Relaxed structures from a DFT study of the reaction C (adatom) + Ge (top layer) → C (top layer) + Ge (adatom) (an adatom's exchange into the top layer) on clean Ge(001)-2×1

They can include metastable forms and reference structures, such as a clean host or a free molecule. Learned potentials proposed many of the starting structures, and made any amorphous part.

A slab (CGe112H32), relaxed in r2SCAN+rVV10 with the first 64 atoms held:
145
Lattice="16.001 0 0 0 16.001 0 0 0 22.5" pbc="T T F"
H 2 0.829 6
H 6 0.829 6
H 10.001 0.829 6
H 14.001 0.829 6
H 2 3.171 6
H 6 3.171 6
H 10.001 3.171 6
H 14.001 3.171 6
H 2 4.829 6
H 6 4.829 6
H 10.001 4.829 6
H 14.001 4.829 6
H 2 7.171 6
H 6 7.171 6
H 10.001 7.171 6
H 14.001 7.171 6
H 2 8.83 6
H 6 8.83 6
H 10.001 8.83 6
H 14.001 8.83 6
H 2 11.172 6
H 6 11.172 6
H 10.001 11.172 6
H 14.001 11.172 6
H 2 12.83 6
H 6 12.83 6
H 10.001 12.83 6
H 14.001 12.83 6
H 2 15.172 6
H 6 15.172 6
H 10.001 15.172 6
H 14.001 15.172 6
Ge 2 2 7
Ge 6 2 7
Ge 10.001 2 7
Ge 14.001 2 7
Ge 2 6 7
Ge 6 6 7
Ge 10.001 6 7
Ge 14.001 6 7
Ge 2 10.001 7
Ge 6 10.001 7
Ge 10.001 10.001 7
Ge 14.001 10.001 7
Ge 2 14.001 7
Ge 6 14.001 7
Ge 10.001 14.001 7
Ge 14.001 14.001 7
Ge 0 2 8.414
Ge 4 2 8.414
Ge 8.001 2 8.414
Ge 12.001 2 8.414
Ge 0 6 8.414
Ge 4 6 8.414
Ge 8.001 6 8.414
Ge 12.001 6 8.414
Ge 0 10.001 8.414
Ge 4 10.001 8.414
Ge 8.001 10.001 8.414
Ge 12.001 10.001 8.414
Ge 0 14.001 8.414
Ge 4 14.001 8.414
Ge 8.001 14.001 8.414
Ge 12.001 14.001 8.414
Ge 4.018 0.001 9.828
Ge 4.059 4.001 9.819
Ge 8.008 4.014 9.847
Ge 12.05 4.01 9.84
Ge 15.97 4.01 9.841
Ge 0.001 7.993 9.781
Ge 4.023 8.001 9.817
Ge 7.908 7.994 9.782
Ge 12.025 7.992 9.816
Ge 4.067 12.003 9.818
Ge 7.987 12.003 9.827
Ge 12.048 11.992 9.828
Ge 15.998 12.001 9.828
Ge 7.957 15.998 9.842
Ge 12.004 15.998 9.837
Ge 15.926 15.997 9.834
Ge 1.964 0.004 11.142
Ge 2.027 4.004 11.142
Ge 1.993 8.004 11.148
Ge 9.928 8 11.066
Ge 2.043 12.008 11.15
Ge 10.047 4.061 11.218
Ge 14.051 7.978 11.233
Ge 10.023 12.005 11.171
Ge 9.983 15.971 11.202
Ge 5.978 -0.001 11.336
Ge 6.027 4.001 11.319
Ge 5.974 8.01 11.316
Ge 6.029 12.02 11.325
Ge 14.02 12.01 11.318
Ge 13.999 4.022 11.366
Ge 13.949 15.989 11.354
Ge 1.99 2.004 12.532
Ge 9.992 2.017 12.547
Ge 2 6.003 12.532
Ge 9.985 9.944 12.466
Ge 2.059 10.005 12.533
Ge 1.993 14.01 12.54
Ge 10.012 6.103 12.605
Ge 9.976 13.967 12.62
Ge 14.174 9.951 12.68
Ge 5.989 2.009 12.789
Ge 13.983 2.004 12.808
Ge 5.981 6.004 12.763
Ge 13.99 6.075 12.806
Ge 6.063 10.009 12.767
Ge 6.022 14.012 12.806
Ge 13.96 13.969 12.831
Ge 12.025 9.451 13.761
Ge 0.078 1.873 14.129
Ge 8.073 1.876 14.133
Ge 3.902 2.13 14.125
Ge 11.897 2.209 14.145
Ge 3.914 5.87 14.119
Ge 0.091 6.152 14.13
Ge 8.026 6.161 14.133
Ge 11.892 6.651 14.136
Ge 0.162 9.862 14.135
Ge 8.149 9.945 14.124
Ge 3.979 10.133 14.116
Ge 3.923 13.875 14.119
Ge 0.076 14.125 14.133
Ge 8.084 14.002 14.186
Ge 11.879 13.798 14.259
Ge 10.926 0.024 14.915
Ge 0.975 4.008 14.905
Ge 8.942 4.045 14.9
Ge 3.054 8.011 14.908
Ge 1.017 12.009 14.915
Ge 3.012 15.996 14.913
Ge 10.645 11.711 15.404
C 11.435 9.998 15.529
Ge 11.358 4.3 15.554
Ge 0.619 0 15.741
Ge 3.367 4.005 15.735
Ge 3.412 12 15.731
Ge 8.241 11.984 15.675
Ge 8.563 15.978 15.696
Ge 0.668 8 15.757
Ge 8.1 8.069 15.794
Ge 10.643 8.331 15.876

A slab (CGe112H32), relaxed in r2SCAN+rVV10 with the first 64 atoms held:
145
Lattice="16.001 0 0 0 16.001 0 0 0 22.5" pbc="T T F"
H 2 0.829 6
H 6 0.829 6
H 10.001 0.829 6
H 14.001 0.829 6
H 2 3.171 6
H 6 3.171 6
H 10.001 3.171 6
H 14.001 3.171 6
H 2 4.829 6
H 6 4.829 6
H 10.001 4.829 6
H 14.001 4.829 6
H 2 7.171 6
H 6 7.171 6
H 10.001 7.171 6
H 14.001 7.171 6
H 2 8.83 6
H 6 8.83 6
H 10.001 8.83 6
H 14.001 8.83 6
H 2 11.172 6
H 6 11.172 6
H 10.001 11.172 6
H 14.001 11.172 6
H 2 12.83 6
H 6 12.83 6
H 10.001 12.83 6
H 14.001 12.83 6
H 2 15.172 6
H 6 15.172 6
H 10.001 15.172 6
H 14.001 15.172 6
Ge 2 2 7
Ge 6 2 7
Ge 10.001 2 7
Ge 14.001 2 7
Ge 2 6 7
Ge 6 6 7
Ge 10.001 6 7
Ge 14.001 6 7
Ge 2 10.001 7
Ge 6 10.001 7
Ge 10.001 10.001 7
Ge 14.001 10.001 7
Ge 2 14.001 7
Ge 6 14.001 7
Ge 10.001 14.001 7
Ge 14.001 14.001 7
Ge 0 2 8.414
Ge 4 2 8.414
Ge 8.001 2 8.414
Ge 12.001 2 8.414
Ge 0 6 8.414
Ge 4 6 8.414
Ge 8.001 6 8.414
Ge 12.001 6 8.414
Ge 0 10.001 8.414
Ge 4 10.001 8.414
Ge 8.001 10.001 8.414
Ge 12.001 10.001 8.414
Ge 0 14.001 8.414
Ge 4 14.001 8.414
Ge 8.001 14.001 8.414
Ge 12.001 14.001 8.414
Ge 4.012 -0.001 9.822
Ge 7.955 0.004 9.836
Ge 12.011 -0.001 9.824
Ge 15.943 -0.001 9.819
Ge 4.062 4 9.824
Ge 7.973 4 9.818
Ge 12.059 4 9.819
Ge 15.989 4.001 9.819
Ge 4.014 8.001 9.822
Ge 7.956 7.997 9.836
Ge 12.012 8.001 9.824
Ge 15.944 8.002 9.818
Ge 4.063 12.001 9.823
Ge 7.99 12.001 9.826
Ge 12.063 12 9.824
Ge 15.986 12.001 9.826
Ge 1.967 -0.001 11.146
Ge 2.029 4.001 11.142
Ge 10.018 4.001 11.125
Ge 1.969 8.002 11.145
Ge 2.032 12.002 11.143
Ge 10.035 12.001 11.15
Ge 9.987 0.015 11.18
Ge 9.988 7.985 11.181
Ge 6.021 4.001 11.336
Ge 14.03 4.002 11.314
Ge 5.973 8.004 11.324
Ge 13.972 8.015 11.315
Ge 6.029 12.001 11.329
Ge 14.027 12.002 11.332
Ge 5.971 15.997 11.323
Ge 13.97 15.99 11.316
Ge 1.987 2.002 12.531
Ge 9.968 2.044 12.546
Ge 1.989 6 12.532
Ge 9.971 5.956 12.548
Ge 1.996 10.002 12.533
Ge 10.001 10.005 12.544
Ge 1.996 14 12.536
Ge 10.001 13.997 12.546
Ge 5.973 1.988 12.788
Ge 14.01 1.994 12.76
Ge 5.976 6.012 12.789
Ge 14.011 6.011 12.757
Ge 5.994 10.001 12.79
Ge 13.993 10.003 12.795
Ge 5.994 14 12.788
Ge 13.992 14.001 12.794
Ge 0.073 1.867 14.126
Ge 8.081 1.865 14.074
Ge 3.895 2.131 14.13
Ge 11.899 2.105 14.086
Ge 3.898 5.87 14.129
Ge 11.904 5.897 14.085
Ge 0.073 6.131 14.125
Ge 8.085 6.131 14.079
Ge 0.082 9.871 14.126
Ge 8.081 9.876 14.127
Ge 3.907 10.13 14.129
Ge 11.91 10.14 14.144
Ge 3.909 13.872 14.131
Ge 11.911 13.864 14.146
Ge 0.08 14.128 14.127
Ge 8.078 14.122 14.128
Ge 3.001 -0.001 14.916
Ge 0.969 3.999 14.912
Ge 3.002 8.001 14.915
Ge 10.976 8.017 14.903
Ge 0.982 12 14.914
Ge 8.983 11.999 14.926
Ge 10.975 15.986 14.905
Ge 8.379 3.995 15.365
C 10.207 3.992 15.424
Ge 8.595 0.016 15.702
Ge 3.36 4.001 15.746
Ge 0.61 8.001 15.742
Ge 8.598 7.983 15.704
Ge 3.372 12.001 15.743
Ge 0.609 15.998 15.743
Ge 11.378 12.001 15.763
Ge 12.021 4.004 15.882

A slab (CGe112H32), relaxed in r2SCAN+rVV10 with the first 64 atoms held:
145
Lattice="16.001 0 0 0 16.001 0 0 0 22.5" pbc="T T F"
H 2 0.829 6
H 6 0.829 6
H 10.001 0.829 6
H 14.001 0.829 6
H 2 3.171 6
H 6 3.171 6
H 10.001 3.171 6
H 14.001 3.171 6
H 2 4.829 6
H 6 4.829 6
H 10.001 4.829 6
H 14.001 4.829 6
H 2 7.171 6
H 6 7.171 6
H 10.001 7.171 6
H 14.001 7.171 6
H 2 8.83 6
H 6 8.83 6
H 10.001 8.83 6
H 14.001 8.83 6
H 2 11.172 6
H 6 11.172 6
H 10.001 11.172 6
H 14.001 11.172 6
H 2 12.83 6
H 6 12.83 6
H 10.001 12.83 6
H 14.001 12.83 6
H 2 15.172 6
H 6 15.172 6
H 10.001 15.172 6
H 14.001 15.172 6
Ge 2 2 7
Ge 6 2 7
Ge 10.001 2 7
Ge 14.001 2 7
Ge 2 6 7
Ge 6 6 7
Ge 10.001 6 7
Ge 14.001 6 7
Ge 2 10.001 7
Ge 6 10.001 7
Ge 10.001 10.001 7
Ge 14.001 10.001 7
Ge 2 14.001 7
Ge 6 14.001 7
Ge 10.001 14.001 7
Ge 14.001 14.001 7
Ge 0 2 8.414
Ge 4 2 8.414
Ge 8.001 2 8.414
Ge 12.001 2 8.414
Ge 0 6 8.414
Ge 4 6 8.414
Ge 8.001 6 8.414
Ge 12.001 6 8.414
Ge 0 10.001 8.414
Ge 4 10.001 8.414
Ge 8.001 10.001 8.414
Ge 12.001 10.001 8.414
Ge 0 14.001 8.414
Ge 4 14.001 8.414
Ge 8.001 14.001 8.414
Ge 12.001 14.001 8.414
Ge 4.028 0.004 9.84
Ge 7.955 0.004 9.842
Ge 11.998 0.003 9.838
Ge 4.028 3.99 9.802
Ge 7.984 4.008 9.824
Ge 12.057 4.002 9.821
Ge 15.982 3.997 9.818
Ge 3.996 8.005 9.811
Ge 7.947 7.997 9.823
Ge 12.043 8.014 9.801
Ge 15.944 8 9.816
Ge 4.077 11.994 9.835
Ge 7.991 11.996 9.83
Ge 12.049 11.993 9.833
Ge 15.989 12.002 9.824
Ge 15.935 15.999 9.825
Ge 1.968 0.001 11.144
Ge 2.016 3.998 11.146
Ge 1.965 8.004 11.147
Ge 10.009 8.062 11.107
Ge 2.037 12.006 11.142
Ge 9.97 0.048 11.203
Ge 10.03 4.025 11.155
Ge 10.018 12 11.176
Ge 5.989 3.944 11.275
Ge 14.026 3.975 11.316
Ge 5.954 8.017 11.296
Ge 13.982 7.999 11.317
Ge 14.029 12.003 11.322
Ge 13.964 15.989 11.329
Ge 5.995 0.005 11.36
Ge 6.049 11.976 11.356
Ge 1.993 2 12.536
Ge 1.971 6.001 12.531
Ge 10.066 6.089 12.49
Ge 2.002 10.007 12.531
Ge 2.001 14.004 12.537
Ge 9.994 14.011 12.549
Ge 9.964 2.064 12.595
Ge 9.981 9.996 12.594
Ge 5.825 5.964 12.662
Ge 14.004 5.982 12.748
Ge 6.032 2.018 12.837
Ge 13.98 1.983 12.791
Ge 6.033 9.953 12.836
Ge 14.014 9.999 12.769
Ge 6.014 13.985 12.807
Ge 13.986 13.99 12.799
Ge 7.995 6.002 13.745
Ge 0.069 1.849 14.122
Ge 3.907 2.127 14.124
Ge 11.906 2.102 14.142
Ge 11.96 5.788 14.126
Ge 3.858 5.852 14.15
Ge 0.064 6.112 14.117
Ge 0.086 9.864 14.122
Ge 3.914 10.118 14.124
Ge 11.941 10.094 14.119
Ge 11.901 13.827 14.147
Ge 3.918 13.862 14.131
Ge 0.081 14.118 14.124
Ge 8.102 14.066 14.148
Ge 8.124 2.081 14.221
Ge 8.093 9.627 14.264
Ge 0.96 3.976 14.91
Ge 2.987 7.999 14.914
Ge 8.985 11.852 14.938
Ge 0.986 11.991 14.913
Ge 3.014 15.992 14.91
Ge 10.99 15.967 14.905
Ge 11.251 7.922 14.989
C 8.535 5.873 15.536
Ge 9.117 4.1 15.609
Ge 8.622 0.029 15.722
Ge 0.594 7.986 15.735
Ge 3.377 11.989 15.74
Ge 0.622 15.987 15.736
Ge 3.344 3.976 15.757
Ge 11.675 3.954 15.844
Ge 11.381 11.937 15.75
Ge 8.96 7.711 16.052

A slab (CGe112H32), relaxed in r2SCAN+rVV10 with the first 64 atoms held:
145
Lattice="16.001 0 0 0 16.001 0 0 0 22.5" pbc="T T F"
H 2 0.829 6
H 6 0.829 6
H 10.001 0.829 6
H 14.001 0.829 6
H 2 3.171 6
H 6 3.171 6
H 10.001 3.171 6
H 14.001 3.171 6
H 2 4.829 6
H 6 4.829 6
H 10.001 4.829 6
H 14.001 4.829 6
H 2 7.171 6
H 6 7.171 6
H 10.001 7.171 6
H 14.001 7.171 6
H 2 8.83 6
H 6 8.83 6
H 10.001 8.83 6
H 14.001 8.83 6
H 2 11.172 6
H 6 11.172 6
H 10.001 11.172 6
H 14.001 11.172 6
H 2 12.83 6
H 6 12.83 6
H 10.001 12.83 6
H 14.001 12.83 6
H 2 15.172 6
H 6 15.172 6
H 10.001 15.172 6
H 14.001 15.172 6
Ge 2 2 7
Ge 6 2 7
Ge 10.001 2 7
Ge 14.001 2 7
Ge 2 6 7
Ge 6 6 7
Ge 10.001 6 7
Ge 14.001 6 7
Ge 2 10.001 7
Ge 6 10.001 7
Ge 10.001 10.001 7
Ge 14.001 10.001 7
Ge 2 14.001 7
Ge 6 14.001 7
Ge 10.001 14.001 7
Ge 14.001 14.001 7
Ge 0 2 8.414
Ge 4 2 8.414
Ge 8.001 2 8.414
Ge 12.001 2 8.414
Ge 0 6 8.414
Ge 4 6 8.414
Ge 8.001 6 8.414
Ge 12.001 6 8.414
Ge 0 10.001 8.414
Ge 4 10.001 8.414
Ge 8.001 10.001 8.414
Ge 12.001 10.001 8.414
Ge 0 14.001 8.414
Ge 4 14.001 8.414
Ge 8.001 14.001 8.414
Ge 12.001 14.001 8.414
Ge 4.064 0 9.822
Ge 7.991 0 9.829
Ge 12.061 0 9.827
Ge 15.986 0 9.827
Ge 4.011 3.997 9.817
Ge 7.947 4.001 9.829
Ge 12.009 3.998 9.826
Ge 15.949 3.994 9.812
Ge 4.063 8.002 9.825
Ge 7.981 8.001 9.825
Ge 12.047 8.004 9.83
Ge 15.987 8.003 9.824
Ge 4.014 12.002 9.822
Ge 7.943 12 9.824
Ge 12.012 12 9.821
Ge 15.941 12.002 9.819
Ge 2.033 -0.001 11.143
Ge 1.971 3.997 11.142
Ge 2.031 8.002 11.144
Ge 1.968 12.002 11.14
Ge 9.976 11.967 11.145
Ge 9.975 4.004 11.172
Ge 10.015 7.999 11.163
Ge 10.035 15.999 11.16
Ge 6.029 -0.002 11.327
Ge 5.968 3.985 11.315
Ge 13.983 3.974 11.302
Ge 6.028 8.004 11.335
Ge 14.022 8.009 11.321
Ge 5.97 12.005 11.322
Ge 13.972 12.004 11.317
Ge 14.028 15.997 11.333
Ge 1.998 1.998 12.534
Ge 2.006 5.998 12.527
Ge 1.998 10.003 12.532
Ge 1.999 13.999 12.532
Ge 9.994 13.976 12.524
Ge 9.989 1.998 12.57
Ge 9.979 6.016 12.559
Ge 9.956 9.985 12.568
Ge 14.054 5.978 12.73
Ge 6.001 1.994 12.788
Ge 13.997 1.995 12.796
Ge 5.986 5.98 12.766
Ge 6.005 10.018 12.789
Ge 14.003 10.012 12.782
Ge 6.001 14.003 12.788
Ge 13.997 13.994 12.791
Ge 3.914 1.87 14.124
Ge 0.086 2.128 14.128
Ge 0.099 5.864 14.121
Ge 8.071 5.867 14.104
Ge 11.978 5.954 14.051
Ge 3.916 6.127 14.119
Ge 3.914 9.878 14.117
Ge 11.906 9.987 14.125
Ge 0.085 10.137 14.126
Ge 0.085 13.869 14.127
Ge 8.089 13.9 14.123
Ge 3.914 14.132 14.126
Ge 11.905 14.13 14.121
Ge 11.92 1.841 14.159
Ge 8.061 2.16 14.165
Ge 8.077 10.193 14.164
Ge 8.982 0.031 14.898
Ge 10.958 3.929 14.947
Ge 3.015 3.998 14.911
Ge 0.985 8.003 14.902
Ge 3.014 12.003 14.913
Ge 0.986 15.999 14.912
Ge 10.953 12.057 14.953
Ge 8.489 8.006 15.264
Ge 11.412 7.884 15.448
Ge 3.376 0.001 15.739
Ge 0.624 3.997 15.743
Ge 3.378 8.003 15.728
Ge 0.622 12.003 15.744
Ge 11.364 15.977 15.745
Ge 8.589 4.056 15.773
Ge 8.576 12.056 15.795
C 9.86 7.223 16.221

A slab (CGe112H32), relaxed in r2SCAN+rVV10 with the first 64 atoms held:
145
Lattice="16.001 0 0 0 16.001 0 0 0 22.5" pbc="T T F"
H 2 0.829 6
H 6 0.829 6
H 10.001 0.829 6
H 14.001 0.829 6
H 2 3.171 6
H 6 3.171 6
H 10.001 3.171 6
H 14.001 3.171 6
H 2 4.829 6
H 6 4.829 6
H 10.001 4.829 6
H 14.001 4.829 6
H 2 7.171 6
H 6 7.171 6
H 10.001 7.171 6
H 14.001 7.171 6
H 2 8.83 6
H 6 8.83 6
H 10.001 8.83 6
H 14.001 8.83 6
H 2 11.172 6
H 6 11.172 6
H 10.001 11.172 6
H 14.001 11.172 6
H 2 12.83 6
H 6 12.83 6
H 10.001 12.83 6
H 14.001 12.83 6
H 2 15.172 6
H 6 15.172 6
H 10.001 15.172 6
H 14.001 15.172 6
Ge 2 2 7
Ge 6 2 7
Ge 10.001 2 7
Ge 14.001 2 7
Ge 2 6 7
Ge 6 6 7
Ge 10.001 6 7
Ge 14.001 6 7
Ge 2 10.001 7
Ge 6 10.001 7
Ge 10.001 10.001 7
Ge 14.001 10.001 7
Ge 2 14.001 7
Ge 6 14.001 7
Ge 10.001 14.001 7
Ge 14.001 14.001 7
Ge 0 2 8.414
Ge 4 2 8.414
Ge 8.001 2 8.414
Ge 12.001 2 8.414
Ge 0 6 8.414
Ge 4 6 8.414
Ge 8.001 6 8.414
Ge 12.001 6 8.414
Ge 0 10.001 8.414
Ge 4 10.001 8.414
Ge 8.001 10.001 8.414
Ge 12.001 10.001 8.414
Ge 0 14.001 8.414
Ge 4 14.001 8.414
Ge 8.001 14.001 8.414
Ge 12.001 14.001 8.414
Ge 7.989 0 9.824
Ge 12.046 0.003 9.836
Ge 15.988 0 9.822
Ge 4.013 4 9.819
Ge 7.942 4.001 9.819
Ge 12.028 4 9.818
Ge 15.939 4 9.824
Ge 4.058 8.002 9.819
Ge 7.99 8.001 9.824
Ge 12.046 7.997 9.835
Ge 15.99 8.002 9.822
Ge 4.016 12.001 9.827
Ge 7.938 12.001 9.824
Ge 12.012 12 9.826
Ge 15.938 12.001 9.823
Ge 4.058 15.999 9.818
Ge 2.032 -0.001 11.145
Ge 1.971 4 11.141
Ge 9.982 3.999 11.125
Ge 2.033 8.002 11.146
Ge 1.968 12 11.143
Ge 9.967 12 11.15
Ge 10.014 0.015 11.18
Ge 10.014 7.985 11.18
Ge 5.971 3.999 11.314
Ge 13.981 4 11.336
Ge 6.031 8.012 11.316
Ge 14.03 8.004 11.323
Ge 5.974 12 11.332
Ge 13.972 12 11.329
Ge 6.03 15.987 11.315
Ge 14.028 15.997 11.324
Ge 2.011 2.001 12.531
Ge 10.03 2.043 12.55
Ge 2.012 5.999 12.531
Ge 10.033 5.956 12.546
Ge 2.004 10.002 12.536
Ge 10.001 10.004 12.545
Ge 2.004 14 12.534
Ge 10 13.996 12.544
Ge 5.99 1.99 12.757
Ge 14.026 1.988 12.788
Ge 5.991 6.007 12.76
Ge 14.028 6.013 12.788
Ge 6.009 10.001 12.794
Ge 14.008 10.001 12.789
Ge 6.009 13.999 12.795
Ge 14.006 14 12.79
Ge 3.926 1.87 14.125
Ge 11.917 1.868 14.079
Ge 0.103 2.129 14.129
Ge 8.096 2.104 14.086
Ge 0.105 5.869 14.131
Ge 8.102 5.895 14.087
Ge 3.926 6.134 14.126
Ge 11.92 6.136 14.074
Ge 3.92 9.873 14.128
Ge 11.923 9.88 14.127
Ge 0.092 10.128 14.131
Ge 8.09 10.14 14.146
Ge 0.092 13.87 14.13
Ge 8.091 13.863 14.144
Ge 3.919 14.13 14.126
Ge 11.92 14.125 14.127
Ge 3.03 4.001 14.912
Ge 0.999 8 14.917
Ge 9.026 8.016 14.903
Ge 3.019 12.001 14.916
Ge 11.018 12.002 14.927
Ge 0.999 15.998 14.914
Ge 9.025 15.987 14.903
C 9.809 4.001 15.429
Ge 11.636 4.005 15.372
Ge 3.391 0 15.741
Ge 11.402 0.017 15.705
Ge 0.639 3.998 15.747
Ge 3.39 8.003 15.743
Ge 11.406 7.985 15.703
Ge 0.628 11.999 15.744
Ge 8.624 12.002 15.763
Ge 7.992 3.998 15.882

A slab (CGe112H32), relaxed in r2SCAN+rVV10 with the first 64 atoms held:
145
Lattice="16.001 0 0 0 16.001 0 0 0 22.5" pbc="T T F"
H 2 0.829 6
H 6 0.829 6
H 10.001 0.829 6
H 14.001 0.829 6
H 2 3.171 6
H 6 3.171 6
H 10.001 3.171 6
H 14.001 3.171 6
H 2 4.829 6
H 6 4.829 6
H 10.001 4.829 6
H 14.001 4.829 6
H 2 7.171 6
H 6 7.171 6
H 10.001 7.171 6
H 14.001 7.171 6
H 2 8.83 6
H 6 8.83 6
H 10.001 8.83 6
H 14.001 8.83 6
H 2 11.172 6
H 6 11.172 6
H 10.001 11.172 6
H 14.001 11.172 6
H 2 12.83 6
H 6 12.83 6
H 10.001 12.83 6
H 14.001 12.83 6
H 2 15.172 6
H 6 15.172 6
H 10.001 15.172 6
H 14.001 15.172 6
Ge 2 2 7
Ge 6 2 7
Ge 10.001 2 7
Ge 14.001 2 7
Ge 2 6 7
Ge 6 6 7
Ge 10.001 6 7
Ge 14.001 6 7
Ge 2 10.001 7
Ge 6 10.001 7
Ge 10.001 10.001 7
Ge 14.001 10.001 7
Ge 2 14.001 7
Ge 6 14.001 7
Ge 10.001 14.001 7
Ge 14.001 14.001 7
Ge 0 2 8.414
Ge 4 2 8.414
Ge 8.001 2 8.414
Ge 12.001 2 8.414
Ge 0 6 8.414
Ge 4 6 8.414
Ge 8.001 6 8.414
Ge 12.001 6 8.414
Ge 0 10.001 8.414
Ge 4 10.001 8.414
Ge 8.001 10.001 8.414
Ge 12.001 10.001 8.414
Ge 0 14.001 8.414
Ge 4 14.001 8.414
Ge 8.001 14.001 8.414
Ge 12.001 14.001 8.414
Ge 4.062 0 9.826
Ge 15.978 0.005 9.834
Ge 4.004 4.002 9.823
Ge 7.925 4.001 9.795
Ge 12.016 3.999 9.815
Ge 15.947 4.001 9.812
Ge 4.068 7.996 9.834
Ge 7.987 8.005 9.822
Ge 12.067 8.003 9.822
Ge 15.976 7.995 9.838
Ge 4.019 12 9.829
Ge 7.95 12.001 9.833
Ge 12.013 12.002 9.828
Ge 15.934 12.002 9.83
Ge 7.986 15.997 9.823
Ge 12.07 15.999 9.821
Ge 2.029 0 11.147
Ge 1.965 4.001 11.15
Ge 9.948 4.008 11.09
Ge 2.032 7.999 11.149
Ge 10.032 8.032 11.132
Ge 1.97 11.999 11.146
Ge 10.038 15.974 11.132
Ge 9.98 12.006 11.169
Ge 5.972 4 11.309
Ge 13.989 4.004 11.304
Ge 6.047 7.991 11.35
Ge 5.98 11.994 11.339
Ge 13.962 12.003 11.345
Ge 6.034 15.996 11.332
Ge 14.016 0.022 11.355
Ge 14.012 7.976 11.36
Ge 9.974 2 12.433
Ge 10.022 6.009 12.445
Ge 1.998 1.999 12.539
Ge 2.002 6.001 12.541
Ge 2.005 10.001 12.538
Ge 2.002 14 12.534
Ge 10.019 10.006 12.554
Ge 10.015 14.005 12.563
Ge 5.99 2.015 12.773
Ge 13.986 2.046 12.807
Ge 6.011 5.966 12.809
Ge 13.964 5.953 12.82
Ge 6.015 9.994 12.811
Ge 13.999 9.992 12.801
Ge 6.005 13.997 12.801
Ge 13.997 14.015 12.806
Ge 8.119 2.067 14.047
Ge 11.799 2.212 14.023
Ge 3.914 1.875 14.132
Ge 0.082 2.138 14.138
Ge 11.801 5.806 14.08
Ge 0.078 5.858 14.133
Ge 8.175 5.945 14.077
Ge 3.916 6.124 14.142
Ge 3.917 9.87 14.136
Ge 0.09 10.123 14.129
Ge 0.09 13.872 14.13
Ge 8.095 13.857 14.148
Ge 3.912 14.13 14.131
Ge 11.923 9.826 14.16
Ge 8.11 10.137 14.152
Ge 11.923 14.212 14.174
C 11.235 4.014 14.783
Ge 0.983 0.004 14.916
Ge 3.011 3.999 14.93
Ge 0.98 7.988 14.915
Ge 9.072 8.03 14.943
Ge 3.014 12 14.919
Ge 9.005 15.989 14.908
Ge 11.034 12.018 14.963
Ge 9.147 3.981 15.306
Ge 3.377 0.001 15.743
Ge 11.354 0.212 15.74
Ge 11.436 7.817 15.693
Ge 3.372 8 15.747
Ge 0.622 11.998 15.741
Ge 0.626 4 15.755
Ge 8.637 12.003 15.762
Ge 11.179 3.402 16.656
